Relaxed structures from a DFT study of the Σ3 (55-4)/(-1-18)[1-10] asymmetric tilt grain boundary in bcc Mo

They can include metastable forms and reference structures, such as a clean host or a free molecule. Learned potentials proposed many of the starting structures, and made any amorphous part.

One form of the boundary (Mo67), relaxed in r2SCAN:
67
Lattice="4.4559 0 0 -2.2279 9.0499 0.0037 0 -1.1419 26.2403" pbc="T T T"
Mo 2.228 0 0
Mo 2.228 5.207 0.386
Mo 0 1.376 0.778
Mo 0 6.587 1.155
Mo 2.228 2.73 1.557
Mo 2.228 7.955 1.928
Mo 0 4.113 2.332
Mo 2.228 0.273 2.728
Mo 2.228 5.482 3.059
Mo 0 1.638 3.496
Mo 0 6.869 3.886
Mo 2.228 2.999 4.272
Mo 2.228 8.279 4.636
Mo 0 4.352 5.037
Mo 2.228 0.517 5.457
Mo 2.228 5.982 5.672
Mo 0 1.826 6.27
Mo 2.228 3.792 6.848
Mo 0 6.14 7.137
Mo 2.228 8.384 7.446
Mo 2.228 1.478 7.99
Mo 0 3.695 8.306
Mo 2.228 5.886 8.656
Mo 0 8.08 8.972
Mo 0 1.201 9.439
Mo 2.228 3.405 9.868
Mo 0 5.612 10.208
Mo 2.228 7.8 10.583
Mo 2.228 0.926 11.011
Mo 0 3.13 11.378
Mo 2.228 5.334 11.764
Mo 0 7.529 12.111
Mo 0 0.663 12.542
Mo 2.228 2.861 12.939
Mo 0 5.058 13.302
Mo 2.228 7.256 13.698
Mo 2.228 0.389 14.13
Mo 0 2.585 14.477
Mo 2.228 4.789 14.862
Mo 0 6.993 15.23
Mo 0 0.119 15.657
Mo 2.228 2.307 16.033
Mo 0 4.514 16.372
Mo 2.228 6.718 16.801
Mo 2.228 -0.162 17.268
Mo 0 2.033 17.584
Mo 2.228 4.224 17.935
Mo 0 6.441 18.251
Mo 0 -0.466 18.795
Mo 2.228 1.778 19.103
Mo 0 4.126 19.393
Mo 2.228 6.093 19.971
Mo 0 1.937 20.568
Mo 0 7.401 20.784
Mo 2.228 3.567 21.203
Mo 0 -0.36 21.605
Mo 0 4.919 21.969
Mo 2.228 1.05 22.355
Mo 2.228 6.28 22.745
Mo 0 2.436 23.182
Mo 0 7.645 23.512
Mo 2.228 3.806 23.908
Mo 0 -0.036 24.312
Mo 0 5.188 24.684
Mo 2.228 1.332 25.086
Mo 2.228 6.542 25.463
Mo 0 2.712 25.855
